Relaxed surfaces of Zr4As3 (I-43d)

Miller indices refer to the conventional cell with roughly a = 8.2 Å. A slab's termination, or an adsorbate's site, needn't be the most stable one. Unless it was free, the lattice is the bulk crystal's, which may come from another functional.

A (310) slab (24 As and 32 Zr atoms), relaxed in r2SCAN with the first 25 atoms held:
56
Lattice="8.1616 0 0 -4.0808 12.9047 0 0 0 25.0364" pbc="T T F"
As -2.04 6.775 11.049
As 0 10.001 11.049
Zr 0.566 1.865 11.084
Zr 3.515 6.095 11.301
Zr 1.475 12.547 11.301
Zr 3.515 2.939 11.442
As 1.02 4.517 11.371
Zr -2.606 9.391 11.442
As 6.121 2.258 11.694
Zr 0.566 7.168 11.659
As 4.081 11.937 11.694
Zr -1.475 12.189 12.374
As 3.061 8.388 12.662
Zr 6.687 4.587 12.949
As 2.04 1.613 13.63
As 4.081 4.839 13.63
Zr 0.566 9.608 13.665
Zr 7.596 0.933 13.882
Zr 5.555 7.385 13.882
Zr 1.475 4.229 14.023
Zr 3.515 10.682 14.023
As 1.02 12.259 13.952
Zr 4.647 2.006 14.24
As 0 6.775 14.275
As -2.04 10.001 14.275
As -1.021 5.888 7.563
Zr 2.426 1.916 8.076
As -0.121 2.376 8.331
As 1.998 11.808 8.468
Zr 4.811 6.924 8.606
As -2.804 9.668 8.585
As 4.015 4.042 8.82
Zr 1.312 4.883 8.769
Zr -0.567 11.337 8.866
Zr 5.53 1.544 8.999
Zr -0.478 8.038 9.018
As 2.144 7.371 9.092
Zr -3.63 12.316 9.109
Zr 6.591 4.424 9.838
As 3.037 0.629 10.156
Zr 2.624 9.702 10.21
As 7.128 3.239 15.185
Zr 2.644 7.11 15.169
Zr -1.461 12.324 15.489
Zr 4.539 4.435 16.209
Zr 1.503 2.324 16.328
Zr -0.606 8.738 16.252
As 1.999 9.452 16.31
Zr 1.578 12.073 16.436
Zr -0.569 5.455 16.451
Zr 4.636 9.749 16.606
As -3.955 12.715 16.615
As 5.309 7.087 16.736
As 2.002 4.961 16.859
As 4.012 1.382 16.999
Zr 6.584 1.951 17.296

A (310) slab (24 As and 32 Zr atoms), relaxed in r2SCAN with the first 24 atoms held:
56
Lattice="8.1616 0 0 -4.0808 12.9047 0 0 0 24.6433" pbc="T T F"
As 3.061 8.388 10.368
Zr 6.687 4.587 10.656
As 2.04 1.613 11.336
As 4.081 4.839 11.336
Zr 0.566 9.608 11.371
Zr 7.596 0.933 11.588
Zr 5.555 7.385 11.588
Zr 1.475 4.229 11.729
Zr 3.515 10.682 11.729
As 1.02 12.259 11.659
Zr 4.647 2.006 11.946
As 0 6.775 11.981
As -2.04 10.001 11.981
Zr 2.606 7.027 12.662
As -1.02 3.226 12.949
Zr -1.475 12.33 13.237
As 2.04 9.356 13.917
As 4.081 12.582 13.917
Zr 4.647 4.446 13.952
Zr 1.475 2.223 14.169
As 5.101 7.098 14.24
Zr -0.566 8.675 14.169
Zr -0.566 5.52 14.31
Zr 1.475 11.972 14.31
As 3.09 0.727 7.843
Zr -1.307 4.343 7.817
Zr 2.422 9.69 8.312
As -2.036 6.734 8.63
As -0.11 10.128 8.622
As 1.233 4.511 8.764
Zr 0.747 1.67 8.85
Zr 3.566 6.133 9.088
As 4.033 11.795 9.078
Zr 1.327 12.621 9.056
Zr 3.639 2.915 9.245
Zr -2.643 9.311 9.288
As 6.26 2.23 9.377
Zr 0.5 7.15 9.385
Zr -1.571 12.161 10.137
As 4.145 1.685 14.521
As 2.028 4.828 14.524
Zr 4.622 9.759 14.493
Zr 6.747 1.961 15.48
Zr 2.641 7.15 15.745
As -1.184 10.836 15.714
Zr 3.472 3.591 16.526
Zr -3.717 12.073 16.494
Zr 3.488 0.314 16.582
As 6.071 4.364 16.597
Zr 1.498 9.99 16.581
Zr 5.698 7.041 16.731
As 0.157 7.361 16.73
Zr 0.565 4.522 16.869
As 1.227 1.864 17.007
As 1.928 12.668 17.132
As 3.991 9.172 17.208

A (100) slab (36 As and 48 Zr atoms), relaxed in r2SCAN with the first 30 atoms held:
84
Lattice="8.1616 0 0 0 16.3233 0 0 0 27.2425" pbc="T T F"
As 6.121 0 11.581
As 6.121 8.162 11.581
Zr 6.687 2.606 12.035
Zr 5.555 5.555 12.035
Zr 6.687 10.768 12.035
Zr 5.555 13.717 12.035
As 4.081 3.061 12.601
As 0 5.101 12.601
As 4.081 11.222 12.601
As 0 13.263 12.601
Zr 1.475 2.606 13.167
Zr 2.606 5.555 13.167
Zr 1.475 10.768 13.167
Zr 2.606 13.717 13.167
As 2.04 0 13.621
As 2.04 8.162 13.621
Zr 4.647 0.566 14.076
Zr 7.596 7.596 14.076
Zr 4.647 8.727 14.076
Zr 7.596 15.757 14.076
As 7.141 2.04 14.641
As 5.101 6.121 14.641
As 7.141 10.202 14.641
As 5.101 14.283 14.641
Zr 4.647 3.515 15.207
Zr 7.596 4.647 15.207
Zr 4.647 11.677 15.207
Zr 7.596 12.808 15.207
As 2.04 4.081 15.662
As 2.04 12.242 15.662
As 2.04 12.242 7.624
As 4.114 0.745 8.249
Zr 1.586 1.569 8.227
Zr 2.496 6.597 8.229
As 4.155 8.778 8.206
Zr 1.634 9.682 8.201
Zr 2.445 14.803 8.2
As 8.088 15.715 8.197
As 8.127 7.416 8.253
Zr 6.619 1.48 9.237
Zr 5.621 6.681 9.238
Zr 6.639 9.616 9.227
Zr 5.606 14.872 9.227
As 6.121 4.08 9.489
As 6.123 12.245 9.478
Zr 3.578 3.498 9.927
Zr 0.502 4.663 9.926
Zr 3.592 11.706 9.915
Zr 0.494 12.777 9.921
As 0.997 2.08 10.627
As 3.084 6.08 10.628
As 1.002 10.215 10.619
As 3.079 14.269 10.618
Zr 3.51 8.757 11.029
Zr 0.573 15.726 11.021
Zr 3.494 0.599 11.054
Zr 0.584 7.564 11.059
Zr 1.456 1.46 16.188
Zr 2.64 6.695 16.205
Zr 1.443 9.627 16.199
Zr 2.621 14.866 16.18
As 4.129 1.046 16.631
As 8.144 7.128 16.62
As 4.101 9.195 16.619
As 8.109 15.277 16.631
Zr 6.717 1.526 17.311
Zr 5.589 6.596 17.334
Zr 6.657 9.73 17.337
Zr 5.52 14.795 17.313
As 6.093 4.053 17.762
As 6.149 12.271 17.768
Zr 3.473 3.574 18.017
Zr 0.541 4.598 17.997
Zr 3.542 11.72 17.993
Zr 0.606 12.752 18.013
Zr 3.492 0.466 19.012
As 1.249 2.101 18.977
As 2.667 6.051 19.025
Zr 0.48 7.754 19.045
Zr 3.598 8.569 19.045
As 1.409 10.273 19.019
As 2.833 14.221 18.971
Zr 0.591 15.856 19.011
As 6.12 8.16 19.636

A (110) slab (12 As and 16 Zr atoms), relaxed in r2SCAN:
28
Lattice="7.0682 0 0 -2.3561 6.664 0 0 0 26.5423" pbc="T T F"
Zr 3.258 5.765 7.868
As 1.498 3.833 8.136
Zr 0.866 1.224 8.561
As -1.587 5.072 8.867
As 5.287 1.287 9.426
Zr 0.877 6.162 9.779
Zr 3.393 3.352 10.101
Zr -0.188 3.305 10.472
As 1.767 1.301 11.139
Zr 4.344 6.187 11.15
As 1.827 4.892 11.866
Zr 4.394 1.23 12.374
As 5.244 3.771 12.544
Zr -0.348 5.927 13.18
Zr 0.83 2.595 13.362
As 6.422 0.439 13.998
Zr 3.216 4.562 14.169
As 3.005 1.56 14.676
Zr 5.522 2.855 15.393
As 0.589 4.633 15.403
Zr -1.366 6.637 16.07
Zr 4.571 0.02 16.442
Zr 2.055 2.83 16.763
As 4.109 4.619 17.116
As -0.409 1.74 17.675
Zr -0.312 4.556 17.982
As 2.676 0.501 18.406
Zr 4.436 2.433 18.674

A (211) slab (24 As and 32 Zr atoms), relaxed in r2SCAN with the first 22 atoms held:
56
Lattice="7.0682 0 0 0 11.5423 0 0 0 27.5404" pbc="T T F"
As 1.767 7.214 11.294
As 5.301 10.1 11.294
Zr 3.207 0 12.218
Zr 6.742 5.771 12.218
Zr 4.385 7.857 12.498
Zr 0.851 9.457 12.498
Zr 2.158 2.886 12.96
Zr 5.692 2.886 12.96
As 0.589 0.721 13.376
As 4.123 5.05 13.376
Zr 2.029 6.571 14.164
As 6.479 7.935 14.209
As 2.945 9.378 14.209
Zr 5.563 10.742 14.164
As 4.123 1.443 14.626
As 0.589 4.328 14.626
Zr 2.029 0 15.55
Zr 5.563 5.771 15.55
Zr 6.742 2.085 15.83
Zr 3.207 3.686 15.83
Zr 0.98 8.657 16.292
Zr 4.514 8.657 16.292
As 1.595 7.959 7.523
As 5.129 9.355 7.523
Zr 4.062 6.737 7.598
Zr 0.528 10.577 7.598
As 6.658 1.495 7.949
As 3.124 4.276 7.949
Zr 4.546 0.026 8.944
Zr 1.012 5.745 8.944
Zr 1.989 2.185 9.146
Zr 5.523 3.586 9.146
Zr 3.366 8.647 9.663
Zr 6.9 8.667 9.663
As 5.382 6.419 9.903
As 1.848 10.894 9.903
Zr 6.782 0.766 10.834
As 4.113 2.154 10.848
As 0.578 3.617 10.848
Zr 3.248 5.005 10.834
As 2.905 6.517 16.685
As 6.439 10.797 16.685
Zr 4.401 0.822 17.501
Zr 0.867 4.949 17.501
As 1.791 2.159 17.594
As 5.325 3.613 17.594
As 6.418 7.274 18.041
As 2.884 10.039 18.041
Zr 0.765 0.011 18.74
Zr 4.299 5.76 18.74
Zr 1.879 7.671 19.077
Zr 5.413 9.643 19.077
Zr 3.423 2.878 19.554
Zr 6.957 2.893 19.554
As 5.464 0.716 20.114
As 1.929 5.056 20.114

A (411) slab (36 As and 48 Zr atoms), relaxed in r2SCAN with the first 32 atoms held:
84
Lattice="11.5423 0 0 -5.7712 12.2425 0 0 0 27.0495" pbc="T T F"
As 7.935 0 11.347
Zr 0 4.647 11.426
As -0.721 7.482 11.828
Zr 8.657 5.858 11.855
Zr 3.686 3.589 12.016
Zr 0.8 9.711 12.016
As -1.443 11.222 12.069
As 3.607 8.842 12.309
Zr 5.771 1.246 12.388
Zr 8.657 2.458 12.816
As 6.493 4.081 12.79
Zr 2.085 0.189 12.978
Zr 4.971 6.31 12.978
As 7.214 7.822 13.031
As 2.164 5.441 13.271
Zr 5.771 10.088 13.35
As 10.821 0.68 13.752
Zr 2.886 11.299 13.778
Zr 0.8 2.909 13.94
Zr -2.085 9.03 13.94
As -1.443 4.421 13.993
As 3.607 2.04 14.233
Zr 0 6.687 14.312
Zr 2.886 7.899 14.74
As 0.721 9.522 14.714
Zr 7.857 5.63 14.902
Zr -0.8 11.751 14.902
As 7.214 1.02 14.954
As -3.607 10.882 15.195
Zr 5.771 3.286 15.274
Zr 2.886 4.498 15.702
As 5.05 6.121 15.676
As 2.086 1.518 7.555
Zr -4.775 11.436 8.166
As 10.037 0.146 8.279
As -2.185 10.319 8.415
Zr -2.145 4.962 8.486
Zr -0.112 2.487 8.71
As 0.561 5.316 8.725
Zr 2.795 3.673 9.066
Zr -0.777 7.777 9.232
As 1.52 9.086 9.214
Zr 8.015 1.567 9.251
As 7.957 6.978 9.297
As 5.232 1.961 9.598
Zr 0.002 11.328 9.617
Zr 2.929 0.437 10.002
Zr 6.565 4.294 10.137
As 4.334 5.709 10.083
Zr 3.611 10.414 10.094
As 9.358 3.406 10.476
Zr 5.767 7.964 10.586
As 6.451 10.791 10.763
Zr 2.152 6.949 10.898
Zr -2.873 9.288 10.926
Zr 10.795 0.813 11.108
As 1.444 2.385 11.126
Zr 6.581 8.347 15.919
As 4.335 9.863 15.936
Zr 9.485 2.149 15.97
As -2.197 7.516 16.244
Zr 5.831 12.106 16.16
As 0.798 2.741 16.558
Zr -0.865 4.906 16.837
Zr 2.093 11.071 16.789
Zr 3.007 1.093 16.858
As 1.41 6.498 16.878
As 7.873 4.057 17.053
Zr -0.024 8.756 17.079
Zr 3.708 7.734 17.638
Zr -3.02 9.965 17.639
Zr 6.456 1.572 17.656
As -0.586 11.364 17.748
As 4.258 3.146 18.036
Zr 5.775 5.33 18.06
As 9.001 0.629 18.547
Zr 1.876 4.371 18.536
Zr -2.984 6.449 18.515
Zr 5.057 10.462 18.527
Zr -0.177 1.897 18.778
As 6.342 8.052 18.751
As -4.331 12.03 18.777
Zr 8.674 3.283 19.344
As -0.643 4.575 19.652

A (321) slab (30 As and 40 Zr atoms), relaxed in r2SCAN with the first 29 atoms held:
70
Lattice="7.0682 0 0 -2.3561 17.6312 0 0 0 27.1162" pbc="T T F"
As 0.589 13.066 11.347
Zr 4.385 5.598 11.56
Zr 3.207 14.414 11.56
As 4.123 2.676 11.892
Zr 0.851 7.17 11.863
Zr 3.207 9.271 11.982
As 1.767 16.529 12.438
As 0.589 1.732 12.983
Zr 2.029 4.021 12.953
Zr -0.327 14.938 13.072
As -0.589 5.352 13.256
As 0.589 9.76 13.256
Zr -1.376 11.964 13.256
Zr 2.158 11.964 13.256
As 2.945 6.769 13.528
Zr 5.563 8.117 13.741
Zr 4.385 16.933 13.741
Zr 3.207 0.873 14.044
As 4.123 14.01 14.074
Zr 5.563 2.974 14.163
As 4.123 10.232 14.619
Zr 2.029 15.356 15.135
As 0.589 13.066 15.164
Zr 2.029 8.641 15.254
As 2.945 3.463 15.437
Zr 0.98 5.667 15.437
Zr 4.514 5.667 15.437
As -0.589 16.687 15.437
As 5.301 0.472 15.71
Zr 5.625 2.295 7.982
As 3.121 14.175 8.574
As 5.117 4.857 8.711
Zr 4.175 16.614 8.743
As 4.023 0.343 8.762
As 0.713 1.564 9.075
Zr -0.1 6.807 9.13
Zr 3.393 7.032 9.17
Zr 3.181 3.046 9.497
As 1.631 9.043 9.497
Zr 2.074 11.904 9.548
Zr -1.515 13.497 9.786
Zr 0.999 15.499 9.81
As 1.792 5.21 10.275
Zr -0.345 3.601 10.745
As 5.321 8.023 10.817
Zr -0.369 10.308 10.825
Zr 5.695 0.631 11.042
As -1.698 16.017 11.005
Zr 2.195 0.595 11.114
As 4.146 11.642 11.073
Zr 0.859 1.776 15.926
Zr -0.31 10.601 15.892
Zr 3.215 12.248 16.201
As -0.663 7.751 16.259
Zr -1.522 14.33 16.331
As 6.425 4.017 16.839
Zr 4.223 9.135 17.196
Zr 4.404 2.327 17.26
As 2.952 6.614 17.493
Zr 0.939 16.943 17.593
Zr 4.576 16.972 17.605
As 2.841 14.854 17.675
As 1.899 10.608 17.838
Zr 1.882 4.098 17.875
Zr 0.724 13.14 17.937
As 5.431 11.564 17.979
Zr 1.044 8.232 18.093
As 2.025 1.497 18.49
As -0.657 15.342 19.029
Zr 4.544 13.631 19.134
